Relaxed crystal structures

Ba16OTe15 (Im-3m), relaxed in r2SCAN+rVV10:
{"group": "Im-3m", "cell": {"a": 13.879}, "sites": [["O", "2a", 0, 0, 0], ["Te", "6b", 0, 0.5, 0.5], ["Te", "24h", 0, 0.2478, 0.2478], ["Ba", "12e", 0.2252, 0, 0], ["Ba", "12d", 0.25, 0, 0.5], ["Ba", "8c", 0.25, 0.25, 0.25]]}

Ba3OTe2 (Pnma), relaxed in r2SCAN+rVV10:
{"group": "Pnma", "cell": {"a": 13.419, "b": 4.683, "c": 13.93}, "sites": [["Te", "4c", 0.1727, 0.25, 0.4796], ["Te", "4c", 0.5116, 0.25, 0.6743], ["O", "4c", 0.2539, 0.25, 0.1992], ["Ba", "4c", 0.143, 0.25, 0.0612], ["Ba", "4c", 0.4282, 0.25, 0.1425], ["Ba", "4c", 0.2723, 0.25, 0.7846]]}

Ba16OTe15 (R3m), relaxed in r2SCAN+rVV10:
{"group": "R3m", "cell": {"a": 19.698, "c": 12.207}, "sites": [["O", "3a", 0, 0, 0.0967], ["Te", "9b", 0.1637, -0.1637, 0.3307], ["Te", "9b", -0.0846, 0.0846, 0.3394], ["Te", "9b", 0.0829, -0.0829, 0.6703], ["Te", "18c", 0.7542, 0.0015, 0], ["Ba", "9b", 0.0702, -0.0702, 0.1547], ["Ba", "9b", -0.0883, 0.0883, 0.8234], ["Ba", "18c", 0.2525, 0.0016, 0.4996], ["Ba", "3a", 0, 0, 0.5005], ["Ba", "9b", -0.1667, 0.1667, 0.1698]]}

Ba32OTe31 (R3m), relaxed in r2SCAN+rVV10:
{"group": "R3m", "cell": {"a": 19.773, "c": 24.358}, "sites": [["O", "3a", 0, 0, 0.0476], ["Te", "9b", -0.164, 0.164, 0.1642], ["Te", "9b", 0.1669, -0.1669, 0.3341], ["Te", "3a", 0, 0, 0.5007], ["Te", "9b", 0.0842, -0.0842, 0.1693], ["Te", "9b", -0.0827, 0.0827, 0.8337], ["Te", "18c", 0.2455, -0.0013, -0.0008], ["Te", "9b", -0.0836, 0.0836, 0.3346], ["Te", "9b", -0.2496, 0.2496, 0], ["Te", "18c", 0.0828, 0.6663, 0.1671], ["Ba", "9b", -0.0699, 0.0699, 0.0768], ["Ba", "9b", 0.0883, -0.0883, 0.9108], ["Ba", "9b", 0.0834, -0.0834, 0.4173], ["Ba", "9b", 0.2498, -0.2498, 0.2502], ["Ba", "18c", 0.7509, 0.0005, 0.2502], ["Ba", "18c", 0.9179, 0.3313, 0.0825], ["Ba", "3a", 0, 0, 0.2511], ["Ba", "3a", 0, 0, 0.7489], ["Ba", "9b", 0.1662, -0.1662, 0.0843], ["Ba", "9b", -0.1662, 0.1662, 0.917]]}

Ba20OTe19 (P-1), relaxed in r2SCAN+rVV10:
{"group": "P-1", "cell": {"a": 13.998, "b": 13.997, "c": 19.106, "alpha": 68.91, "beta": 79.46, "gamma": 89.6}, "sites": [["O", "2i", 0.0394, 0.8807, 0.1405], ["Te", "2i", 0.6112, 0.9496, 0.0973], ["Te", "2i", 0.8583, 0.1916, 0.0979], ["Te", "2i", 0.3513, 0.1994, 0.0998], ["Te", "2i", 0.0999, 0.4584, 0.1012], ["Te", "2i", 0.6003, 0.4479, 0.0998], ["Te", "2i", 0.8472, 0.6969, 0.0975], ["Te", "2i", 0.3479, 0.7054, 0.1], ["Ba", "2i", 0.8805, 0.9346, 0.112], ["Ba", "2i", 0.365, 0.9516, 0.0996], ["Ba", "2i", 0.103, 0.217, 0.1], ["Ba", "2i", 0.6061, 0.198, 0.0996], ["Ba", "2i", 0.8517, 0.4457, 0.0989], ["Ba", "2i", 0.3492, 0.4539, 0.1001], ["Ba", "2i", 0.0924, 0.729, 0.106], ["Ba", "2i", 0.5996, 0.6983, 0.1004], ["Te", "2i", 0.7955, 0.8459, 0.3035], ["Te", "2i", 0.2993, 0.8516, 0.2956], ["Te", "2i", 0.0511, 0.0985, 0.2967], ["Te", "2i", 0.5505, 0.0989, 0.2992], ["Te", "2i", 0.7998, 0.347, 0.3], ["Te", "2i", 0.3007, 0.3496, 0.2992], ["Te", "2i", 0.0491, 0.5945, 0.3024], ["Te", "2i", 0.5493, 0.5987, 0.2997], ["Ba", "2i", 0.0498, 0.854, 0.277], ["Ba", "2i", 0.55, 0.8488, 0.2995], ["Ba", "2i", 0.8007, 0.0974, 0.3003], ["Ba", "2i", 0.2999, 0.0992, 0.3002], ["Ba", "2i", 0.0494, 0.348, 0.3026], ["Ba", "2i", 0.5502, 0.3483, 0.3007], ["Ba", "2i", 0.7997, 0.5965, 0.3004], ["Ba", "2i", 0.2986, 0.599, 0.3005], ["Ba", "1b", 0, 0, 0.5], ["Ba", "1f", 0.5, 0, 0.5], ["Ba", "1g", 0, 0.5, 0.5], ["Ba", "1h", 0.5, 0.5, 0.5], ["Ba", "2i", 0.2488, 0.2511, 0.4993], ["Ba", "2i", 0.2476, 0.7516, 0.4977], ["Te", "2i", 0.2502, 0.0004, 0.4998], ["Te", "2i", 0.2507, 0.5009, 0.5], ["Te", "2i", -0.0003, 0.2475, 0.504], ["Te", "2i", 0.501, 0.2495, 0.5006]]}

Ba20OTe19 (P-1), relaxed in r2SCAN:
{"group": "P-1", "cell": {"a": 14.1, "b": 14.097, "c": 19.243, "alpha": 68.98, "beta": 79.47, "gamma": 89.57}, "sites": [["O", "2i", 0.0359, 0.8756, 0.1443], ["Te", "2i", 0.611, 0.9494, 0.0973], ["Te", "2i", 0.859, 0.1904, 0.0978], ["Te", "2i", 0.3513, 0.1992, 0.0996], ["Te", "2i", 0.0999, 0.4583, 0.1008], ["Te", "2i", 0.6004, 0.4476, 0.0997], ["Te", "2i", 0.8466, 0.6962, 0.0977], ["Te", "2i", 0.3477, 0.7059, 0.0999], ["Ba", "2i", 0.8794, 0.9314, 0.1157], ["Ba", "2i", 0.3669, 0.9515, 0.0997], ["Ba", "2i", 0.1032, 0.2185, 0.0997], ["Ba", "2i", 0.6067, 0.1977, 0.0995], ["Ba", "2i", 0.8516, 0.4452, 0.099], ["Ba", "2i", 0.3493, 0.4542, 0.0999], ["Ba", "2i", 0.091, 0.7284, 0.1071], ["Ba", "2i", 0.5996, 0.6981, 0.1004], ["Te", "2i", 0.7944, 0.8447, 0.3055], ["Te", "2i", 0.2994, 0.8516, 0.2953], ["Te", "2i", 0.0512, 0.0984, 0.2962], ["Te", "2i", 0.5507, 0.0988, 0.2991], ["Te", "2i", 0.7998, 0.3467, 0.3], ["Te", "2i", 0.301, 0.3498, 0.2985], ["Te", "2i", 0.049, 0.5933, 0.303], ["Te", "2i", 0.5493, 0.5986, 0.2997], ["Ba", "2i", 0.0488, 0.852, 0.2783], ["Ba", "2i", 0.5498, 0.8484, 0.3], ["Ba", "2i", 0.8008, 0.0971, 0.3006], ["Ba", "2i", 0.2998, 0.0991, 0.2998], ["Ba", "2i", 0.0495, 0.348, 0.3021], ["Ba", "2i", 0.5503, 0.3481, 0.3005], ["Ba", "2i", 0.7994, 0.5956, 0.301], ["Ba", "2i", 0.2987, 0.5991, 0.3003], ["Ba", "1b", 0, 0, 0.5], ["Ba", "1f", 0.5, 0, 0.5], ["Ba", "1g", 0, 0.5, 0.5], ["Ba", "1h", 0.5, 0.5, 0.5], ["Ba", "2i", 0.2491, 0.2516, 0.4982], ["Ba", "2i", 0.2475, 0.7517, 0.4977], ["Te", "2i", 0.2502, 0.0006, 0.4994], ["Te", "2i", 0.2509, 0.5013, 0.4996], ["Te", "2i", 0.0001, 0.248, 0.5027], ["Te", "2i", 0.5012, 0.2496, 0.5003]]}

Mg32OTe31 (P-43m), relaxed in r2SCAN+rVV10:
{"group": "P-43m", "cell": {"a": 12.746}, "sites": [["O", "1a", 0, 0, 0], ["Te", "1b", 0.5, 0.5, 0.5], ["Te", "3c", 0, 0.5, 0.5], ["Te", "3d", 0.5, 0, 0], ["Te", "12i", 0.2389, 0.2389, 0.0031], ["Te", "12i", 0.2487, 0.2487, 0.4997], ["Mg", "4e", 0.095, 0.095, 0.095], ["Mg", "4e", 0.6254, 0.6254, 0.6254], ["Mg", "12i", 0.3702, 0.3702, 0.1223], ["Mg", "12i", 0.1244, 0.1244, 0.6277]]}

Ba20OTe19 (Cc), relaxed in r2SCAN+rVV10:
{"group": "Cc", "cell": {"a": 35.673, "b": 13.993, "c": 14.015, "beta": 101.62}, "sites": [["O", "4a", 0.0183, 0.0483, 0.9653], ["Ba", "4a", 0.003, 0.2177, 1.0004], ["Te", "4a", -0.0002, 0.4907, -0.0007], ["Ba", "4a", 0.0004, 0.7336, 0.001], ["Ba", "4a", 0.0025, 0.0075, 0.7958], ["Te", "4a", -0.0001, 0.2518, 0.7459], ["Ba", "4a", 0, 0.5029, 0.7496], ["Te", "4a", 0.0001, 0.7566, 0.7542], ["Ba", "4a", 0.0873, 0.0062, 0.0391], ["Te", "4a", 0.1013, 0.2533, 0.05], ["Ba", "4a", 0.0999, 0.4995, 0.0494], ["Te", "4a", 0.0984, 0.7517, 0.048], ["Te", "4a", 0.0989, -0.0001, 0.7942], ["Ba", "4a", 0.1001, 0.2496, 0.7991], ["Te", "4a", 0.1, 0.5002, 0.7994], ["Ba", "4a", 0.1002, 0.7509, 0.799], ["Te", "4a", 0.1977, 0.0005, 0.0969], ["Ba", "4a", 0.1999, 0.2484, 0.0995], ["Te", "4a", 0.2003, 0.5009, 0.1003], ["Ba", "4a", 0.1988, 0.7528, 0.0989], ["Ba", "4a", 0.1983, -0.0002, 0.8474], ["Te", "4a", 0.2003, 0.2504, 0.8493], ["Ba", "4a", 0.1997, 0.4999, 0.85], ["Te", "4a", 0.2004, 0.7493, 0.85], ["Ba", "4a", 0.8977, -0.0012, 0.9537], ["Te", "4a", 0.9011, 0.2445, 0.9516], ["Ba", "4a", 0.9003, 0.496, 0.9505], ["Te", "4a", 0.9012, 0.7511, 0.9515], ["Te", "4a", 0.9016, 0.0011, 0.7056], ["Ba", "4a", 0.9004, 0.2516, 0.7017], ["Te", "4a", 0.8994, 0.5011, 0.7], ["Ba", "4a", 0.9004, 0.7506, 0.7008], ["Te", "4a", 0.8007, -0.0008, 0.9021], ["Ba", "4a", 0.8, 0.2504, 0.9006], ["Te", "4a", 0.8, 0.4993, 0.8996], ["Ba", "4a", 0.7999, 0.7481, 0.9002], ["Ba", "4a", 0.7998, 0, 0.6517], ["Te", "4a", 0.8005, 0.2497, 0.6505], ["Ba", "4a", 0.7982, 0.5002, 0.6488], ["Te", "4a", 0.8, 0.7505, 0.6505]]}
